Relaxed point defects in LaLiSe2 (P21/c)

Each is one defect in a periodic cell, named by the atoms that it adds and removes. Nearby atoms may have rearranged, and its site needn't be the most stable one. Unless it was free, the lattice is the bulk crystal's, which may come from another functional.

One Se vacancy (La12Li12Se23, charge +2), loosely relaxed in r2SCAN:
47
Lattice="-1.2865 7.7004 7.0849 7.239 7.7004 -0.2758 -5.9525 7.7004 -6.809" pbc="T T T"
La -4.195 8.072 -5.474
Se 0.44 14.458 -5.503
La -1.19 12.113 -4.681
Li -0.23 16.525 -4.17
Li -0.042 8.84 -4.066
Se -2.412 9.543 -3.616
Se -3.551 5.838 -3.495
Se -3.503 13.591 -3.511
Li 1.627 14.232 -2.48
La 2.623 11.041 -2.272
La -4.634 11.066 -2.098
Se -0.207 4.825 -2.01
Se -0.109 20.321 -2.021
Se -0.106 12.472 -1.908
Se 0.831 8.647 -1.602
Se 0.809 16.382 -1.636
La -1.94 7.218 -1.318
La -1.815 14.745 -1.3
Li -0.84 18.167 -1.16
Li -0.781 2.768 -0.589
Li -0.696 10.41 -0.583
Se 3.182 5.402 -0.212
Se 3.064 13.384 -0.246
Se 4.137 9.71 0.017
Se -4.196 13.416 0.025
Se -3.059 9.75 0.113
Li 0.678 20.329 0.539
Li 0.917 4.918 0.87
Li 0.903 12.722 0.97
La 1.929 15.921 1.202
La 1.926 8.147 1.299
Se -0.758 6.699 1.495
Se -0.87 14.482 1.568
Se 0.023 18.254 1.803
Se 0.13 10.55 1.908
Se 0.075 2.859 1.977
La 4.659 12.099 1.995
La -2.636 12.028 2.251
Li -1.504 8.757 2.687
Se 2.369 13.615 3.272
Se 3.512 17.21 3.448
Se 3.457 9.562 3.818
Li 0.056 14.308 4.118
Li 0.403 6.641 4.672
La 1.115 11.179 4.657
La 3.956 14.918 5.527
Se -0.43 8.765 5.601

One Se vacancy (La12Li12Se23, charge +1, atomic moments summing to 0.3 μB), relaxed in r2SCAN:
47
Lattice="-1.2865 7.7004 7.0849 7.239 7.7004 -0.2758 -5.9525 7.7004 -6.809" pbc="T T T"
La -4.083 8.125 -5.557
Se 0.485 14.449 -5.538
La -1.222 12.092 -4.757
Li -0.175 16.493 -4.192
Li -0.062 8.838 -4.094
Se -3.531 5.87 -3.51
Se -2.417 9.546 -3.548
Se -3.525 13.58 -3.519
Li 1.608 14.252 -2.497
La 2.587 11.067 -2.305
La -4.642 11.048 -2.081
Se -0.175 4.81 -1.995
Se -0.145 20.268 -2.003
Se -0.145 12.497 -1.944
Se 0.819 8.659 -1.612
Se 0.776 16.398 -1.613
La -1.922 7.213 -1.318
La -1.883 14.811 -1.296
Li -0.956 18.136 -1.054
Li -0.771 2.771 -0.59
Li -0.689 10.434 -0.57
Se 3.051 13.387 -0.254
Se 3.127 5.54 -0.213
Se 4.133 9.736 -0.038
Se -4.198 13.373 0.015
Se -3.057 9.736 0.124
Li 0.694 20.334 0.548
Li 0.933 4.949 0.956
Li 0.907 12.711 0.993
La 1.927 15.911 1.21
La 1.935 8.168 1.286
Se -0.78 6.706 1.513
Se -0.859 14.472 1.576
Se 0.057 18.265 1.847
Se 0.14 10.551 1.949
Se 0.101 2.846 1.955
La 4.656 12.072 1.985
La -2.609 12.024 2.265
Li -1.477 8.763 2.753
Se 2.39 13.585 3.291
Se 3.49 17.215 3.434
Se 3.491 9.549 3.665
Li 0.081 14.282 4.141
Li 0.355 6.595 4.641
La 1.206 11.115 4.781
Se -0.494 8.728 5.526
La 3.981 14.934 5.522

One Se vacancy (La12Li12Se23, charge -1, atomic moments summing to 0.4 μB), relaxed in r2SCAN:
47
Lattice="-1.2865 7.7004 7.0849 7.239 7.7004 -0.2758 -5.9525 7.7004 -6.809" pbc="T T T"
La -3.987 8.229 -5.595
Se 0.487 14.488 -5.472
La -1.345 12.006 -4.825
Li -0.165 8.846 -4.254
Li -0.05 16.638 -4.195
Se -3.52 5.868 -3.472
Se -3.575 13.541 -3.475
Se -2.476 9.517 -3.346
Li 1.369 14.296 -2.969
La 2.593 11.1 -2.265
Se -0.147 4.872 -2.019
Se -0.148 20.209 -1.954
La -4.649 11.074 -1.948
Se -0.162 12.514 -1.95
Se 0.811 8.67 -1.608
Se 0.802 16.363 -1.614
La -1.95 7.2 -1.29
La -1.977 14.945 -1.263
Li -0.825 2.765 -0.921
Li -0.755 10.416 -0.671
Li -0.744 18.123 -0.686
Se 3.046 5.697 -0.177
Se 3.041 13.384 -0.193
Se 4.26 9.774 -0.052
Se -4.167 13.338 0.097
Se -3.039 9.689 0.216
Se -2.989 17.436 0.181
Li 0.726 12.681 0.61
Li 0.781 20.42 0.733
Li 0.993 4.754 1.201
La 1.972 8.162 1.252
La 1.931 15.885 1.261
Se -0.765 6.634 1.576
Se -0.796 14.44 1.594
Se 0.172 10.587 1.93
La 4.577 12.035 2.024
Se 0.16 18.3 1.954
La -2.579 12.017 2.287
Li -1.459 8.793 2.729
Se 2.435 13.609 3.371
Se 3.495 9.518 3.466
Se 3.512 17.223 3.477
Li 0.063 6.565 4.129
Li 0.107 14.301 4.132
La 1.271 11.1 4.886
Se -0.493 8.664 5.463
La 4.017 14.918 5.581

One Li vacancy (La12Li11Se24, charge -1), relaxed in r2SCAN:
47
Lattice="-1.2865 7.7004 7.0849 7.239 7.7004 -0.2758 -5.9525 7.7004 -6.809" pbc="T T T"
La -4.027 8.203 -5.528
Se 0.486 14.436 -5.464
La -1.336 12.025 -4.83
Li -0.123 8.834 -4.211
Li -0.127 16.532 -4.181
Se -3.513 5.894 -3.457
Se -3.501 13.576 -3.445
Se -2.431 9.509 -3.341
Li 1.401 14.274 -2.893
La 2.606 11.088 -2.276
Se -0.163 4.821 -2.04
La -4.659 11.083 -2.019
Se -0.154 12.511 -1.938
Se -0.154 20.218 -1.921
Se 0.809 8.661 -1.624
Se 0.786 16.362 -1.594
La -1.964 14.94 -1.264
La -1.912 7.189 -1.244
Li -0.752 10.417 -0.654
Li -0.765 18.129 -0.645
Li -0.648 2.836 -0.499
Se 3.124 5.665 -0.227
Se 3.085 13.352 -0.196
Se 4.179 9.745 -0.083
Se -4.172 13.38 0.088
Se -3.077 9.739 0.172
Se -3.079 17.442 0.192
Li 0.774 12.671 0.66
Li 0.765 20.389 0.667
La 1.921 8.054 1.233
La 1.968 15.87 1.252
Se -0.831 6.745 1.64
Se -0.785 14.446 1.587
Se 0.161 10.58 1.914
Se 0.155 18.293 1.933
Se 0.164 2.88 2.001
La 4.695 12.021 2.008
La -2.582 12.023 2.264
Li -1.426 8.843 2.866
Se 2.454 13.594 3.33
Se 3.473 9.494 3.444
Se 3.491 17.229 3.441
Li 0.092 6.589 4.153
Li 0.123 14.274 4.166
La 1.288 11.119 4.816
Se -0.495 8.698 5.493
La 3.998 14.958 5.547

One La vacancy (La11Li12Se24, charge -3), loosely relaxed in r2SCAN:
47
Lattice="-1.2865 7.7004 7.0849 7.239 7.7004 -0.2758 -5.9525 7.7004 -6.809" pbc="T T T"
Se 0.283 14.394 -5.433
La -1.347 12.022 -4.811
Li -0.07 16.551 -4.229
Se -3.492 5.73 -3.408
Se -3.522 13.618 -3.445
Se -2.372 9.566 -3.276
Li 1.417 14.334 -3.106
La 2.58 11.073 -2.261
La -4.664 11.033 -2.006
Se -0.122 12.597 -1.962
Se -0.182 4.778 -1.91
Se -0.152 20.232 -1.947
Se 0.788 16.343 -1.581
Se 0.803 8.669 -1.54
La -1.954 7.217 -1.301
Li -1.03 10.406 -1.256
La -2.014 14.967 -1.216
Li -0.605 2.644 -0.45
Li -0.645 18.204 -0.541
Se 3.018 5.674 -0.209
Se 3.069 13.354 -0.16
Se 4.188 9.742 -0.092
Se -4.03 13.146 0.012
Se -3.063 9.638 0.218
Se -2.955 17.493 0.168
Li 0.697 12.616 0.527
Li 0.724 5.008 0.685
Li 1.09 20.75 1.174
La 1.95 8.184 1.266
La 1.942 15.846 1.281
Se -0.817 6.781 1.586
Se -0.77 14.373 1.612
Se 0.09 3.009 2.002
Se 0.197 10.599 1.98
La 4.672 12.029 2.031
Se 0.188 18.289 1.958
La -2.583 11.941 2.255
Li -1.767 16.542 2.268
Li -1.358 8.84 2.965
Se 3.498 9.519 3.435
Se 2.46 13.604 3.409
Se 3.489 17.181 3.451
Li 0.11 6.557 4.181
Li 0.122 14.283 4.268
La 1.291 11.036 4.861
Se -0.489 8.648 5.373
La 4.08 14.916 5.592

One interstitial Se atom (La12Li12Se25, charge -2), relaxed in r2SCAN:
49
Lattice="-1.2865 7.7004 7.0849 7.239 7.7004 -0.2758 -5.9525 7.7004 -6.809" pbc="T T T"
La -3.931 8.11 -5.49
Se 0.642 14.29 -5.538
Se -5.654 10.53 -4.788
La -1.163 11.995 -4.8
Li -0.158 16.461 -4.61
Li 0.005 8.833 -4.165
Se -3.416 13.562 -3.464
Se -3.419 5.893 -3.432
Se -2.333 9.521 -3.358
Li 1.709 14.279 -2.392
La 2.724 11.078 -2.19
Se -0.015 20.177 -2.082
La -4.538 11.065 -2.023
Se -0.083 12.544 -2.036
Se -0.08 4.803 -1.881
Se 0.929 8.629 -1.68
Se 0.836 16.421 -1.551
Li -0.805 2.519 -1.417
La -1.758 7.318 -1.335
La -1.844 14.828 -1.267
Li -0.966 18.082 -1.24
Li -0.322 10.599 -0.336
Se 3.283 13.771 -0.294
Se 3.157 5.608 -0.178
Se 4.668 9.481 -0.123
Se -4.083 13.305 0.101
Se -2.93 9.772 0.196
Se -2.92 17.358 0.243
Li 0.807 20.251 0.496
Li 0.834 4.852 0.636
Se 2.071 11.055 0.573
La 2.03 8.219 1.212
La 1.924 15.896 1.232
Se -0.662 6.632 1.52
Se -0.794 14.394 1.67
La 4.636 11.931 1.784
Li 0.806 12.562 1.807
Se 0.271 18.291 2.001
Li -1.871 8.616 2.232
La -2.6 11.97 2.357
Se -0.186 10.298 2.495
Se 2.5 13.49 3.357
Se 3.617 9.466 3.501
Se 3.534 17.095 3.485
Li 0.17 6.604 3.996
Li 0.253 14.212 4.296
La 1.351 10.947 4.957
La 4.164 14.764 5.546
Se -0.314 8.502 5.605

One interstitial Se atom (La12Li12Se25, charge -1, atomic moments summing to 0.7 μB), loosely relaxed in r2SCAN:
49
Lattice="-1.2865 7.7004 7.0849 7.239 7.7004 -0.2758 -5.9525 7.7004 -6.809" pbc="T T T"
Se 0.614 14.318 -5.551
La -3.949 8.127 -5.502
Se -5.671 10.534 -4.789
La -1.17 11.984 -4.798
Li -0.146 16.461 -4.548
Li -0.006 8.825 -4.155
Se -3.409 13.54 -3.459
Se -3.44 5.882 -3.44
Se -2.341 9.504 -3.345
Li 1.711 14.276 -2.391
La 2.661 11.071 -2.211
Se -0.033 20.186 -2.057
La -4.542 11.051 -2.028
Se -0.073 12.532 -2.029
Se -0.061 4.807 -1.922
Se 0.911 8.602 -1.663
Se 0.855 16.412 -1.542
Li -0.823 2.574 -1.368
La -1.785 7.27 -1.329
La -1.843 14.836 -1.262
Li -0.946 18.075 -1.198
Li -0.44 10.53 -0.5
Se 3.251 13.645 -0.273
Se 3.168 5.598 -0.189
Se 4.594 9.558 -0.11
Se -4.105 13.317 0.083
Se -2.925 9.751 0.198
Se -2.923 17.357 0.256
Li 0.796 20.265 0.514
Li 0.812 4.829 0.598
Se 2.011 10.913 0.686
La 2.073 8.087 1.235
La 1.961 15.91 1.239
Se -0.657 6.623 1.533
Li 0.893 12.707 1.69
Se -0.795 14.418 1.656
La 4.68 11.935 1.867
Se 0.269 18.285 2.005
Li -1.803 8.649 2.249
La -2.607 12.016 2.327
Se -0.074 10.367 2.401
Se 2.516 13.517 3.358
Se 3.625 9.446 3.516
Se 3.57 17.147 3.483
Li 0.18 6.593 4.031
Li 0.269 14.215 4.304
La 1.39 10.965 4.966
La 4.164 14.816 5.541
Se -0.328 8.556 5.552

One interstitial Li atom (La12Li13Se24, charge +1), loosely relaxed in r2SCAN:
49
Lattice="-1.2865 7.7004 7.0849 7.239 7.7004 -0.2758 -5.9525 7.7004 -6.809" pbc="T T T"
La -3.864 8.141 -5.427
Se 0.468 14.513 -5.438
La -1.302 12.046 -4.76
Se -5.734 10.592 -4.692
Li -0.099 8.853 -4.159
Li -0.017 16.528 -3.836
Se -3.494 5.868 -3.443
Se -3.525 13.604 -3.434
Se -2.391 9.557 -3.265
Li 1.561 14.276 -2.544
La 2.518 11.082 -2.308
Se -0.127 4.848 -1.996
La -4.608 11.123 -1.923
Se -0.158 12.522 -1.909
Se -0.161 20.208 -1.934
Li -1.144 2.725 -1.554
Se 0.838 8.64 -1.605
Se 0.81 16.406 -1.495
La -1.921 7.209 -1.262
La -1.946 14.927 -1.243
Li -0.752 10.406 -0.684
Li -0.767 18.156 -0.574
Se 3.057 5.604 -0.183
Se 3.064 13.366 -0.215
Se 4.19 9.758 -0.148
Se -4.171 13.382 0.101
Se -3.049 9.701 0.243
Se -3.073 17.434 0.209
Li 6.431 9.084 0.364
Li 0.699 4.857 0.534
Li 0.719 20.448 0.655
Li 0.809 12.643 0.782
La 1.964 8.126 1.257
La 1.905 15.852 1.266
Se -0.759 6.649 1.582
Se -0.815 14.447 1.614
Se 0.149 18.328 1.942
Se 0.145 10.524 1.959
La 4.662 11.978 1.988
La -2.574 12.043 2.265
Li -1.651 8.801 2.366
Se 2.392 13.491 3.28
Se 3.48 17.181 3.444
Se 3.522 9.498 3.458
Li 0.116 14.271 4.127
Li 0.09 6.655 4.262
La 1.275 11.017 4.807
La 3.915 14.788 5.453
Se -0.612 8.701 5.672

One interstitial La atom (La13Li12Se24, charge +3), loosely relaxed in r2SCAN:
49
Lattice="-1.2865 7.7004 7.0849 7.239 7.7004 -0.2758 -5.9525 7.7004 -6.809" pbc="T T T"
La -3.997 8.161 -5.464
Se 0.443 14.404 -5.512
La -1.286 11.985 -4.823
Li -0.268 16.555 -4.444
Se -3.472 5.916 -3.417
Se -3.484 13.494 -3.429
Se -2.343 9.525 -3.317
Li 1.363 14.299 -3.295
La 2.71 11.075 -2.404
Li 1.674 6.629 -2.27
La -4.633 11.052 -1.97
Se -0.029 12.544 -1.988
Li -5.565 14.244 -2.015
Se -0.12 4.862 -1.917
Se -0.124 20.23 -1.826
Se 0.813 16.388 -1.697
Li -1.101 10.438 -1.354
Se 0.859 8.881 -1.335
La -2.009 14.957 -1.333
La -1.766 7.29 -1.243
Li 1.079 14.279 -0.828
Li -0.736 18.095 -0.659
Li -0.857 2.786 -0.627
Se 3.062 5.662 -0.163
Se 3.314 13.512 -0.184
Se 4.046 9.903 0.068
Se -4.131 13.395 0.122
Se -2.999 9.797 0.232
Se -2.99 17.343 0.298
Li 0.753 4.936 0.661
Li 0.793 20.359 0.663
La 1.212 11.954 0.929
La 1.964 8.057 1.429
Se -0.57 14.244 1.356
La 2.117 16.008 1.393
Se -0.734 6.697 1.618
Se 0.213 18.237 1.939
Se 0.219 2.865 1.98
La 4.906 12.081 2.164
La -2.619 11.99 2.34
Li -1.527 16.416 2.363
Se -0.113 10.178 2.482
Li -1.457 8.411 3.263
Se 2.406 13.465 3.338
Se 3.48 9.578 3.526
Se 3.599 17.177 3.599
La 1.287 10.992 5.021
La 4.01 14.889 5.637
Se -0.548 8.649 5.705

One interstitial La atom (La13Li12Se24, charge +2, atomic moments summing to 0.5 μB), loosely relaxed in r2SCAN:
49
Lattice="-1.2865 7.7004 7.0849 7.239 7.7004 -0.2758 -5.9525 7.7004 -6.809" pbc="T T T"
La -4.003 8.169 -5.475
Se 0.458 14.401 -5.515
La -1.271 11.982 -4.835
Li -0.298 16.563 -4.52
Se -3.436 5.966 -3.432
Se -3.488 13.475 -3.41
Se -2.352 9.529 -3.332
Li 1.394 14.341 -3.27
La 2.745 11.144 -2.388
Li 1.68 6.672 -2.223
Se -0.047 12.576 -2.066
La -4.65 11.049 -1.957
Li -5.57 14.245 -1.989
Se -0.112 4.881 -1.894
Se -0.133 20.232 -1.818
Se 0.845 16.37 -1.66
Li -1.141 10.461 -1.434
La -2.002 14.934 -1.32
La -1.778 7.306 -1.206
Se 0.84 8.941 -1.249
Li 1.054 14.24 -0.781
Li -0.752 18.077 -0.705
Li -0.859 2.791 -0.611
Se 3.32 13.528 -0.189
Se 3.057 5.687 -0.147
Se 4.037 9.898 0.097
Se -4.134 13.384 0.131
Se -2.98 9.818 0.237
Se -3.003 17.348 0.289
Li 0.759 4.94 0.692
La 1.207 11.749 0.67
Li 0.805 20.341 0.691
Se -0.556 14.196 1.334
La 2.109 15.958 1.402
La 1.944 8.075 1.488
Se -0.748 6.677 1.631
Se 0.212 18.22 1.938
Se 0.208 2.867 1.996
La 4.838 12.085 2.165
Li -1.539 16.391 2.293
La -2.557 12.004 2.367
Se -0.07 10.18 2.542
Li -1.461 8.416 3.234
Se 2.385 13.46 3.344
Se 3.536 9.56 3.577
Se 3.605 17.171 3.584
La 1.299 11.028 5.004
La 4.003 14.903 5.619
Se -0.553 8.657 5.715

Se in place of one Li atom (La12Li11Se25, charge +1), relaxed in r2SCAN:
48
Lattice="-1.2865 7.7004 7.0849 7.239 7.7004 -0.2758 -5.9525 7.7004 -6.809" pbc="T T T"
La -3.954 8.17 -5.481
Se 0.55 14.422 -5.471
La -1.287 12.049 -4.809
Li -0.165 8.845 -4.374
Se -5.938 10.441 -4.386
Se -3.503 5.852 -3.513
Se -3.503 13.579 -3.446
Se -2.43 9.547 -3.334
Li 1.41 14.317 -2.903
La 2.539 11.07 -2.297
Se -0.073 4.957 -2.208
Li -5.529 14.334 -2.002
Se -0.149 12.512 -1.931
Se -0.094 20.275 -1.939
La -4.528 11.117 -1.828
Se 0.8 8.656 -1.609
Se 0.874 16.419 -1.59
La -1.972 7.229 -1.393
Li -1.138 2.853 -1.323
La -1.853 14.973 -1.302
Li -0.722 18.173 -0.667
Li -0.694 10.401 -0.632
Se 3.201 5.689 -0.225
Se 3.096 13.352 -0.243
Se 4.184 9.703 -0.067
Se -4.144 13.46 0.078
Se -3.036 17.443 0.223
Se -2.952 9.651 0.253
Se -0.046 4.439 0.715
Li 0.806 12.65 0.66
Li 0.787 20.385 0.674
La 1.979 8.081 1.234
La 1.97 15.873 1.238
Se -0.763 6.617 1.531
Se -0.748 14.432 1.543
Se 0.196 18.294 1.925
Li 5.401 8.759 2.047
Se 0.194 10.524 1.952
La 4.511 11.954 2.024
La -2.563 12.031 2.191
Li -1.289 8.971 3.213
Se 2.469 13.637 3.327
Se 3.471 9.49 3.485
Se 3.545 17.26 3.464
Li 0.197 14.394 4.087
La 1.362 11.154 4.852
Se -0.506 8.841 5.633
La 4.058 14.902 5.559

Se in place of one Li atom (La12Li11Se25, charge +3), loosely relaxed in r2SCAN:
48
Lattice="-1.2865 7.7004 7.0849 7.239 7.7004 -0.2758 -5.9525 7.7004 -6.809" pbc="T T T"
La -3.915 8.147 -5.566
Se 0.536 14.499 -5.5
La -1.171 12.006 -4.828
Li -0.102 8.849 -4.199
Li -0.224 16.401 -4.063
Se -3.502 5.827 -3.577
Se -3.805 13.396 -3.642
Se -2.473 9.56 -3.395
Li 1.454 14.265 -2.875
La 2.588 11.079 -2.307
Se -0.229 12.563 -1.978
Li -5.633 14.214 -2.001
Se -0.167 20.194 -1.98
Se -0.108 4.879 -1.902
La -4.656 10.952 -1.911
Se 0.786 8.707 -1.652
Se 0.813 16.35 -1.58
La -2.006 7.244 -1.434
Li -0.962 2.757 -1.06
La -1.828 15.005 -1.125
Li -0.809 10.433 -0.755
Li -0.721 18.17 -0.62
Se 3.117 5.696 -0.184
Se 3.061 13.388 -0.249
Se 4.174 9.774 -0.102
Se -4.092 13.359 -0.047
Se -3.013 9.647 0.232
Se -3.041 17.487 0.203
Li 0.744 12.691 0.596
Li 0.82 20.396 0.684
Se 0.859 5.043 1.097
La 1.955 8.351 1.163
La 2.003 15.843 1.294
Se -0.872 6.711 1.456
Se -0.802 14.435 1.636
Se 0.164 10.606 1.93
Se 0.209 18.282 1.908
Se 0.058 2.809 1.966
La 4.475 11.945 2.016
La -2.58 11.984 2.241
Li -1.264 8.894 3.112
Se 2.443 13.604 3.379
Se 3.465 9.423 3.48
Se 3.577 17.242 3.474
Li 0.137 14.316 4.181
La 1.314 11.099 4.804
Se -0.462 8.724 5.529
La 4.09 14.959 5.531

Se in place of one Li atom (La12Li11Se25, charge -1), loosely relaxed in r2SCAN:
48
Lattice="-1.2865 7.7004 7.0849 7.239 7.7004 -0.2758 -5.9525 7.7004 -6.809" pbc="T T T"
La -3.99 8.342 -5.588
Se 0.464 14.371 -5.522
La -1.451 12.023 -4.822
Li -0.251 8.863 -4.472
Se -5.989 10.205 -4.301
Se -3.554 5.932 -3.471
Se -3.492 13.675 -3.373
Se -2.424 9.541 -3.281
Li 1.337 14.395 -3.016
La 2.589 11.125 -2.27
Se -0.185 4.93 -2.114
Se -0.137 12.551 -1.956
Se -0.115 20.254 -1.917
La -4.574 11.157 -1.808
Se 0.816 8.695 -1.58
Se 0.871 16.415 -1.497
La -1.933 7.212 -1.257
La -1.868 15.001 -1.264
Li -0.641 2.912 -0.698
Li -0.751 10.45 -0.7
Li -0.626 18.2 -0.542
Se 3.137 5.727 -0.259
Se 3.097 13.36 -0.167
Se 4.231 9.771 -0.075
Se -4.127 13.466 0.127
Se -2.901 17.418 0.192
Se -3.003 9.734 0.269
Li 0.764 12.682 0.591
Se 1.352 3.742 0.956
Li 0.941 20.435 0.994
La 1.845 8.113 1.253
La 1.974 15.887 1.304
Se -0.842 6.723 1.634
Se -0.733 14.443 1.59
Li 5.268 8.683 1.949
Se 0.175 10.62 1.931
Se 0.167 18.299 1.991
La 4.628 12.065 2.079
La -2.567 12.081 2.275
Li -1.565 8.887 2.57
Se 2.449 13.604 3.373
Se 3.447 9.529 3.458
Se 3.512 17.27 3.487
Li 0.072 6.612 4.105
Li 0.122 14.348 4.147
La 1.244 11.106 4.897
Se -0.497 8.688 5.46
La 4.078 14.962 5.511

Se in place of one Li atom (La12Li11Se25, charge -3), loosely relaxed in r2SCAN:
48
Lattice="-1.2865 7.7004 7.0849 7.239 7.7004 -0.2758 -5.9525 7.7004 -6.809" pbc="T T T"
La -4.085 8.417 -5.611
Se 0.487 14.359 -5.574
La -1.534 12.039 -5.007
Se -6.253 10.19 -4.302
Se -3.567 5.919 -3.466
Se -3.547 13.595 -3.435
Se -2.449 9.526 -3.306
Li 1.31 14.407 -3.073
Li 1.633 6.651 -2.391
La 2.59 11.134 -2.26
Se -0.195 4.942 -2.067
Se -0.14 12.544 -2.042
La -4.709 11.074 -1.933
Se -0.163 20.233 -1.89
Se 0.728 8.781 -1.559
Se 0.861 16.301 -1.421
La -1.952 7.215 -1.256
La -1.903 14.916 -1.285
Li -0.902 10.497 -0.833
Li -0.539 18.138 -0.505
Li -0.436 3.046 -0.281
Se 3.211 6.148 -0.337
Se 3.088 13.34 -0.155
Se 4.21 9.814 -0.089
Se -4.161 13.416 0.1
Se -3.072 9.751 0.232
Se -2.751 17.312 0.165
Li 0.726 12.678 0.515
Se 1.838 3.557 0.644
Li 1.027 20.434 1.158
La 1.782 8.172 1.252
La 1.957 15.852 1.331
Se -0.887 6.726 1.646
Se -0.744 14.4 1.558
Se 0.131 10.67 1.906
Li 5.182 8.611 1.97
Se 0.171 18.28 2.017
La 4.626 11.975 2.127
La -2.549 12.095 2.271
Li -1.6 16.544 2.485
Li -1.478 8.899 2.721
Se 2.453 13.637 3.361
Se 3.355 9.46 3.467
Se 3.509 17.307 3.456
Li 0.07 6.562 4.11
La 1.329 11.161 4.97
Se -0.445 8.712 5.366
La 4.147 15.064 5.444

Se in place of one Li atom (La12Li11Se25, charge +2, atomic moments summing to 0.6 μB), relaxed in r2SCAN:
48
Lattice="-1.2865 7.7004 7.0849 7.239 7.7004 -0.2758 -5.9525 7.7004 -6.809" pbc="T T T"
La -3.99 8.187 -5.553
Se 0.521 14.421 -5.491
La -1.19 11.975 -4.795
Li -0.113 8.813 -4.208
Li -0.178 16.393 -4.102
Se -3.784 13.495 -3.699
Se -3.479 5.833 -3.559
Se -2.443 9.536 -3.361
Li 1.451 14.243 -2.87
La 2.596 11.07 -2.3
La -4.731 10.965 -2.02
Se -0.221 12.536 -1.961
Se -0.176 20.182 -1.947
Se -0.054 4.927 -1.778
Se 0.79 8.672 -1.63
Se 0.798 16.32 -1.569
La -2.024 7.254 -1.354
La -1.881 14.973 -1.208
Li -0.891 2.763 -0.904
Li -0.823 10.419 -0.758
Li -0.708 18.136 -0.582
Se 3.285 5.586 -0.222
Se 3.054 13.337 -0.231
Se 4.156 9.734 -0.102
Se -4.142 13.362 -0.078
Se -3.082 9.718 0.188
Se -3.03 17.428 0.21
Li 0.741 12.682 0.605
Li 0.828 20.37 0.705
Se 0.922 5.429 0.894
La 1.919 8.329 1.17
La 1.987 15.845 1.283
Se -1.041 6.793 1.602
Se -0.814 14.419 1.612
Se 0.151 10.625 1.948
Se 0.202 18.263 1.945
Se 0.048 2.741 2.01
La 4.59 11.928 2.004
La -2.608 12.006 2.192
Li -1.26 8.912 3.117
Se 2.465 13.598 3.343
Se 3.483 9.438 3.462
Se 3.595 17.264 3.477
Li 0.137 14.305 4.115
Li 0.298 6.519 4.729
La 1.363 11.079 4.818
Se -0.452 8.724 5.522
La 4.093 14.955 5.524

Se in place of one Li atom (La12Li11Se25, charge -2, atomic moments summing to 0.6 μB), loosely relaxed in r2SCAN:
48
Lattice="-1.2865 7.7004 7.0849 7.239 7.7004 -0.2758 -5.9525 7.7004 -6.809" pbc="T T T"
La -4.041 8.373 -5.607
Se 0.484 14.361 -5.555
La -1.503 12.043 -4.914
Li -0.296 8.843 -4.558
Se -6.129 10.202 -4.295
Se -3.56 5.932 -3.471
Se -3.53 13.621 -3.419
Se -2.435 9.538 -3.287
Li 1.327 14.416 -3.043
Li 1.629 6.646 -2.44
La 2.595 11.131 -2.265
Se -0.191 4.945 -2.099
Se -0.136 12.567 -2.024
La -4.657 11.116 -1.856
Se -0.142 20.238 -1.919
Se 0.758 8.766 -1.552
Se 0.854 16.359 -1.444
La -1.894 14.959 -1.273
La -1.946 7.209 -1.246
Li -0.913 10.483 -0.913
Li -0.542 2.958 -0.534
Li -0.586 18.181 -0.518
Se 3.194 5.978 -0.327
Se 3.085 13.35 -0.168
Se 4.234 9.788 -0.081
Se -4.151 13.442 0.112
Se -2.834 17.385 0.181
Se -3.04 9.737 0.258
Li 0.732 12.667 0.543
Se 1.62 3.592 0.781
Li 1.027 20.435 1.171
La 1.819 8.155 1.259
La 1.951 15.863 1.325
Se -0.857 6.718 1.628
Se -0.742 14.42 1.552
Se 0.15 10.649 1.94
Li 5.23 8.641 1.963
Se 0.159 18.285 2.014
La 4.629 12.025 2.098
La -2.546 12.091 2.265
Li -1.514 8.886 2.659
Se 2.447 13.619 3.351
Se 3.406 9.499 3.474
Se 3.504 17.292 3.469
Li 0.068 6.573 4.093
La 1.269 11.133 4.933
Se -0.463 8.687 5.394
La 4.123 15.007 5.454

Se in place of one La atom (La11Li12Se25, charge +1), relaxed in r2SCAN:
48
Lattice="-1.2865 7.7004 7.0849 7.239 7.7004 -0.2758 -5.9525 7.7004 -6.809" pbc="T T T"
Se -4.039 8.847 -5.668
Se 0.348 14.448 -5.396
Se -5.457 10.642 -4.937
La -1.314 12.088 -4.724
Li -0.139 8.806 -4.166
Li -0.054 16.573 -4.163
Se -3.524 5.67 -3.411
Se -2.531 9.39 -3.442
Se -3.524 13.631 -3.416
Li 1.418 14.268 -2.989
La 2.554 11.013 -2.258
Se -0.132 4.823 -2.064
Se -0.084 20.246 -2.103
La -4.576 11.094 -1.919
Se -0.177 12.452 -1.893
Li -5.537 14.314 -1.907
Se 0.752 8.613 -1.608
Se 0.835 16.363 -1.609
La -2.002 7.11 -1.31
Li -1.112 2.727 -1.226
La -1.907 14.854 -1.231
Li -0.535 18.252 -0.688
Li -0.703 10.355 -0.565
Se 3.076 5.61 -0.198
Se 2.992 13.354 -0.192
Se 4.174 9.73 -0.019
Se -4.117 13.305 0.065
Se -3.025 9.635 0.186
Li 0.716 4.961 0.318
Se -3.373 17.383 0.274
Li 0.735 12.632 0.681
La 1.966 8.101 1.31
La 1.906 15.855 1.253
Li 1.047 20.655 1.27
Se -0.755 6.557 1.471
Se -0.791 14.425 1.601
Se 0.164 10.494 1.938
Se 0.09 18.281 1.88
La 4.531 12.065 1.985
Li -1.66 8.723 2.244
La -2.603 12.01 2.249
Se 2.429 13.595 3.363
Se 3.595 17.146 3.48
Se 3.555 9.571 3.62
Li 0.109 14.305 4.127
La 1.244 11.11 4.722
La 4.035 14.841 5.627
Se -0.523 8.767 5.796
